Relaxed structures from a DFT study of C2 adsorbed on Mo(110) precovered with 14.3 O per nm²

They can include metastable forms and reference structures, such as a clean host or a free molecule. Learned potentials proposed many of the starting structures, and made any amorphous part.

A slab (Mo64O16), relaxed in rev-vdW-DF2 with the first 32 atoms held:
80
Lattice="10.9074 0 0 -3.6358 10.2836 0 0 0 22.5" pbc="T T F"
Mo 0 0 6
Mo 2.727 0 6
Mo 5.454 0 6
Mo 8.181 0 6
Mo -0.909 2.571 6
Mo 1.818 2.571 6
Mo 4.545 2.571 6
Mo 7.272 2.571 6
Mo -1.818 5.142 6
Mo 0.909 5.142 6
Mo 3.636 5.142 6
Mo 6.363 5.142 6
Mo -2.727 7.713 6
Mo 0 7.713 6
Mo 2.727 7.713 6
Mo 5.454 7.713 6
Mo 0.909 1.285 8.226
Mo 3.636 1.285 8.226
Mo 6.363 1.285 8.226
Mo 9.089 1.285 8.226
Mo 0 3.856 8.226
Mo 2.727 3.856 8.226
Mo 5.454 3.856 8.226
Mo 8.181 3.856 8.226
Mo -0.909 6.427 8.226
Mo 1.818 6.427 8.226
Mo 4.545 6.427 8.226
Mo 7.272 6.427 8.226
Mo -1.818 8.998 8.226
Mo 0.909 8.998 8.226
Mo 3.636 8.998 8.226
Mo 6.363 8.998 8.226
Mo 2.701 0.07 10.438
Mo 1.792 2.641 10.438
Mo 0.882 5.212 10.439
Mo -0.026 7.783 10.438
Mo 10.861 0.06 10.467
Mo 7.29 2.546 10.509
Mo 4.537 2.566 10.451
Mo 9.951 2.631 10.468
Mo 3.628 5.136 10.451
Mo 6.381 5.118 10.508
Mo 9.042 5.202 10.468
Mo 2.719 7.707 10.451
Mo 5.472 7.688 10.509
Mo 8.134 7.773 10.467
Mo 1.81 10.278 10.451
Mo 4.564 10.259 10.51
Mo 0.798 1.628 12.609
Mo -0.111 4.199 12.61
Mo -1.02 6.77 12.61
Mo -1.928 9.341 12.609
Mo 6.26 1.153 12.688
Mo 3.522 1.386 12.705
Mo 5.35 3.723 12.687
Mo 2.613 3.957 12.705
Mo 4.442 6.294 12.688
Mo 1.704 6.528 12.705
Mo 3.533 8.865 12.688
Mo 0.796 9.099 12.705
Mo 9.217 0.764 12.952
Mo 8.309 3.335 12.953
Mo 7.399 5.906 12.952
Mo 6.49 8.477 12.951
O -0.817 2.511 13.693
O -1.726 5.081 13.693
O -2.635 7.652 13.692
O -3.543 10.223 13.692
O 7.752 1.692 13.948
O 4.984 2.114 13.901
O 2.2 2.347 13.889
O 6.841 4.263 13.946
O 4.075 4.685 13.901
O 1.291 4.918 13.889
O 5.933 6.836 13.946
O 3.166 7.255 13.901
O 0.381 7.489 13.889
O 5.024 9.405 13.947
O 2.257 9.827 13.901
O -0.528 10.059 13.889

A slab (Mo64O16), relaxed in rev-vdW-DF2 with the first 32 atoms held:
80
Lattice="10.9074 0 0 -3.6358 10.2836 0 0 0 22.5" pbc="T T F"
Mo 0 0 6
Mo 2.727 0 6
Mo 5.454 0 6
Mo 8.181 0 6
Mo -0.909 2.571 6
Mo 1.818 2.571 6
Mo 4.545 2.571 6
Mo 7.272 2.571 6
Mo -1.818 5.142 6
Mo 0.909 5.142 6
Mo 3.636 5.142 6
Mo 6.363 5.142 6
Mo -2.727 7.713 6
Mo 0 7.713 6
Mo 2.727 7.713 6
Mo 5.454 7.713 6
Mo 0.909 1.285 8.226
Mo 3.636 1.285 8.226
Mo 6.363 1.285 8.226
Mo 9.089 1.285 8.226
Mo 0 3.856 8.226
Mo 2.727 3.856 8.226
Mo 5.454 3.856 8.226
Mo 8.181 3.856 8.226
Mo -0.909 6.427 8.226
Mo 1.818 6.427 8.226
Mo 4.545 6.427 8.226
Mo 7.272 6.427 8.226
Mo -1.818 8.998 8.226
Mo 0.909 8.998 8.226
Mo 3.636 8.998 8.226
Mo 6.363 8.998 8.226
Mo -0.881 2.55 10.475
Mo 1.847 2.551 10.475
Mo 4.574 2.55 10.475
Mo 7.301 2.55 10.475
Mo -1.789 5.121 10.475
Mo 0.938 5.121 10.475
Mo 3.664 5.122 10.475
Mo 6.391 5.122 10.475
Mo -2.698 7.692 10.475
Mo 0.029 7.692 10.475
Mo 2.756 7.692 10.475
Mo 5.483 7.692 10.475
Mo -3.607 10.264 10.475
Mo -0.88 10.263 10.475
Mo 1.847 10.263 10.475
Mo 4.573 10.263 10.475
Mo 1.007 1.216 12.718
Mo 3.733 1.216 12.718
Mo 6.461 1.216 12.718
Mo 9.187 1.216 12.718
Mo 0.097 3.787 12.718
Mo 2.825 3.787 12.718
Mo 5.552 3.788 12.718
Mo 8.278 3.787 12.718
Mo -0.811 6.358 12.719
Mo 1.915 6.359 12.719
Mo 4.642 6.358 12.719
Mo 7.37 6.358 12.718
Mo -1.72 8.929 12.718
Mo 1.007 8.929 12.718
Mo 3.733 8.929 12.718
Mo 6.46 8.929 12.719
O 2.325 0.284 13.891
O 5.052 0.284 13.891
O 7.779 0.284 13.892
O 10.506 0.284 13.891
O 1.416 2.855 13.891
O 4.143 2.855 13.891
O 6.87 2.855 13.891
O 9.597 2.855 13.892
O 0.507 5.425 13.891
O 3.234 5.426 13.891
O 5.961 5.426 13.891
O 8.688 5.426 13.891
O -0.402 7.997 13.891
O 2.325 7.997 13.892
O 5.052 7.997 13.891
O 7.779 7.997 13.891

A slab (C2Mo64O16), relaxed in rev-vdW-DF2 with the first 32 atoms held:
82
Lattice="10.9074 0 0 -3.6358 10.2836 0 0 0 22.5" pbc="T T F"
Mo 0 0 6
Mo 2.727 0 6
Mo 5.454 0 6
Mo 8.181 0 6
Mo -0.909 2.571 6
Mo 1.818 2.571 6
Mo 4.545 2.571 6
Mo 7.272 2.571 6
Mo -1.818 5.142 6
Mo 0.909 5.142 6
Mo 3.636 5.142 6
Mo 6.363 5.142 6
Mo -2.727 7.713 6
Mo 0 7.713 6
Mo 2.727 7.713 6
Mo 5.454 7.713 6
Mo 0.909 1.285 8.226
Mo 3.636 1.285 8.226
Mo 6.363 1.285 8.226
Mo 9.089 1.285 8.226
Mo 0 3.856 8.226
Mo 2.727 3.856 8.226
Mo 5.454 3.856 8.226
Mo 8.181 3.856 8.226
Mo -0.909 6.427 8.226
Mo 1.818 6.427 8.226
Mo 4.545 6.427 8.226
Mo 7.272 6.427 8.226
Mo -1.818 8.998 8.226
Mo 0.909 8.998 8.226
Mo 3.636 8.998 8.226
Mo 6.363 8.998 8.226
Mo 7.255 2.548 10.448
Mo 3.666 5.132 10.435
Mo 0.071 7.713 10.439
Mo 2.786 7.732 10.448
Mo 5.466 7.76 10.391
Mo 5.462 0.004 10.461
Mo -0.91 2.571 10.511
Mo 1.787 2.575 10.53
Mo 4.524 2.605 10.52
Mo -1.714 5.098 10.47
Mo 0.99 5.118 10.459
Mo 6.427 5.144 10.453
Mo -3.622 10.244 10.474
Mo -0.898 10.268 10.463
Mo 4.559 10.279 10.456
Mo -2.646 7.629 10.573
C 6.839 6.765 11.892
C 6.672 5.408 12.619
Mo -0.517 6.445 12.584
Mo 2.173 6.456 12.62
Mo 4.846 6.501 12.605
Mo 0.859 1.135 12.72
Mo 9.068 1.106 12.697
Mo 3.592 1.159 12.703
Mo 6.348 1.203 12.699
Mo 7.867 3.664 12.677
Mo -1.592 8.934 12.739
Mo 3.793 8.949 12.725
Mo 1.089 8.958 12.734
Mo 5.018 3.852 12.85
Mo 6.588 8.838 12.75
Mo -0.43 3.764 12.916
Mo 2.286 3.798 12.973
O 0.9 5.164 13.677
O 3.628 5.234 13.699
O 10.364 0.205 13.906
O 2.221 0.296 13.934
O 4.946 0.304 13.91
O 7.652 0.28 13.92
O 9.119 2.702 13.932
O 3.688 2.764 13.927
O 6.387 2.881 13.892
O -1.727 5.313 13.856
O -0.263 8.002 13.91
O 2.418 8.015 13.909
O 0.94 2.707 13.996
O 5.117 8.012 13.957
Mo 7.593 6.338 14.197
O 7.963 8.226 14.157
O 6.945 5.792 15.651

A slab (C2Mo64O16), relaxed in rev-vdW-DF2 with the first 32 atoms held:
82
Lattice="10.9074 0 0 -3.6358 10.2836 0 0 0 22.5" pbc="T T F"
Mo 0 0 6
Mo 2.727 0 6
Mo 5.454 0 6
Mo 8.181 0 6
Mo -0.909 2.571 6
Mo 1.818 2.571 6
Mo 4.545 2.571 6
Mo 7.272 2.571 6
Mo -1.818 5.142 6
Mo 0.909 5.142 6
Mo 3.636 5.142 6
Mo 6.363 5.142 6
Mo -2.727 7.713 6
Mo 0 7.713 6
Mo 2.727 7.713 6
Mo 5.454 7.713 6
Mo 0.909 1.285 8.226
Mo 3.636 1.285 8.226
Mo 6.363 1.285 8.226
Mo 9.089 1.285 8.226
Mo 0 3.856 8.226
Mo 2.727 3.856 8.226
Mo 5.454 3.856 8.226
Mo 8.181 3.856 8.226
Mo -0.909 6.427 8.226
Mo 1.818 6.427 8.226
Mo 4.545 6.427 8.226
Mo 7.272 6.427 8.226
Mo -1.818 8.998 8.226
Mo 0.909 8.998 8.226
Mo 3.636 8.998 8.226
Mo 6.363 8.998 8.226
Mo 5.466 0.009 10.447
Mo -1.715 5.099 10.419
Mo 3.659 5.127 10.443
Mo 2.784 7.733 10.447
Mo 5.465 7.759 10.392
Mo 8.196 -0.001 10.459
Mo 10.004 2.534 10.47
Mo 1.804 2.576 10.525
Mo 4.524 2.599 10.518
Mo 7.249 2.565 10.472
Mo 0.992 5.114 10.482
Mo 6.408 5.14 10.482
Mo 0.066 7.713 10.464
Mo -3.613 10.237 10.464
Mo -0.896 10.271 10.467
Mo -2.673 7.643 10.558
C 6.827 6.743 11.926
Mo 4.819 6.508 12.599
Mo 0.872 1.119 12.707
Mo 9.083 1.13 12.7
Mo 3.605 1.176 12.703
Mo 6.339 1.157 12.71
Mo 7.724 3.616 12.746
O -1.795 5.077 12.657
C 6.626 5.422 12.729
Mo 2.193 6.481 12.659
Mo -0.454 6.57 12.679
Mo 6.584 8.849 12.738
Mo 1.137 9.007 12.722
Mo 3.813 8.966 12.734
Mo -0.289 3.634 12.757
Mo 5.02 3.846 12.844
Mo -1.584 8.954 12.765
Mo 2.303 3.835 13.017
O 0.89 5.193 13.72
O 3.642 5.256 13.741
O 10.372 0.218 13.9
O 2.24 0.307 13.935
O 4.946 0.323 13.94
O 7.678 0.29 13.938
O 3.694 2.768 13.937
O 6.377 2.822 13.943
O 9.149 2.802 13.91
Mo 8.088 6.379 13.947
O 5.142 7.992 13.941
O 2.437 8.051 13.926
O 0.947 2.689 13.975
O -0.193 8.091 13.954
O 7.934 8.268 14.169
O 8.281 5.549 15.407

A slab (Mo64O16), relaxed in rev-vdW-DF2 with the first 32 atoms held:
80
Lattice="10.9074 0 0 -3.6358 10.2836 0 0 0 22.5" pbc="T T F"
Mo 0 0 6
Mo 2.727 0 6
Mo 5.454 0 6
Mo 8.181 0 6
Mo -0.909 2.571 6
Mo 1.818 2.571 6
Mo 4.545 2.571 6
Mo 7.272 2.571 6
Mo -1.818 5.142 6
Mo 0.909 5.142 6
Mo 3.636 5.142 6
Mo 6.363 5.142 6
Mo -2.727 7.713 6
Mo 0 7.713 6
Mo 2.727 7.713 6
Mo 5.454 7.713 6
Mo 0.909 1.285 8.226
Mo 3.636 1.285 8.226
Mo 6.363 1.285 8.226
Mo 9.089 1.285 8.226
Mo 0 3.856 8.226
Mo 2.727 3.856 8.226
Mo 5.454 3.856 8.226
Mo 8.181 3.856 8.226
Mo -0.909 6.427 8.226
Mo 1.818 6.427 8.226
Mo 4.545 6.427 8.226
Mo 7.272 6.427 8.226
Mo -1.818 8.998 8.226
Mo 0.909 8.998 8.226
Mo 3.636 8.998 8.226
Mo 6.363 8.998 8.226
Mo 7.233 2.546 10.441
Mo 3.692 5.131 10.427
Mo 0.059 7.705 10.44
Mo 2.798 7.716 10.438
Mo 5.529 7.731 10.39
Mo -3.622 10.273 10.449
Mo 1.795 2.584 10.515
Mo 4.51 2.59 10.521
Mo 9.982 2.58 10.51
Mo -1.802 5.131 10.479
Mo 0.977 5.12 10.464
Mo 6.411 5.147 10.496
Mo -2.651 7.669 10.489
Mo -0.896 10.277 10.456
Mo 1.815 10.274 10.452
Mo 4.566 10.262 10.453
Mo 4.931 6.46 12.524
Mo 7.837 3.611 12.647
Mo 2.177 6.443 12.601
Mo -0.544 6.46 12.575
Mo 0.847 1.141 12.686
Mo 9.036 1.138 12.707
Mo 3.576 1.176 12.706
Mo 6.323 1.154 12.675
Mo -1.678 8.904 12.689
Mo 1.069 8.94 12.708
Mo 3.791 8.92 12.695
Mo 6.549 8.894 12.693
Mo 2.267 3.802 12.947
Mo 5.039 3.875 12.894
Mo -0.462 3.785 12.979
O 3.661 5.218 13.63
O 9.009 5.198 13.573
O 0.88 5.184 13.689
Mo 7.326 6.279 13.692
O 10.363 0.245 13.898
O 2.189 0.259 13.883
O 4.916 0.287 13.9
O 7.636 0.257 13.903
O 3.639 2.758 13.934
O 6.381 2.86 13.851
O -0.313 8.005 13.872
O 2.413 7.997 13.881
O 5.128 7.986 13.871
O 0.911 2.717 13.955
O 9.1 2.709 13.969
O 7.907 8.111 14.022
O 6.691 5.76 15.165
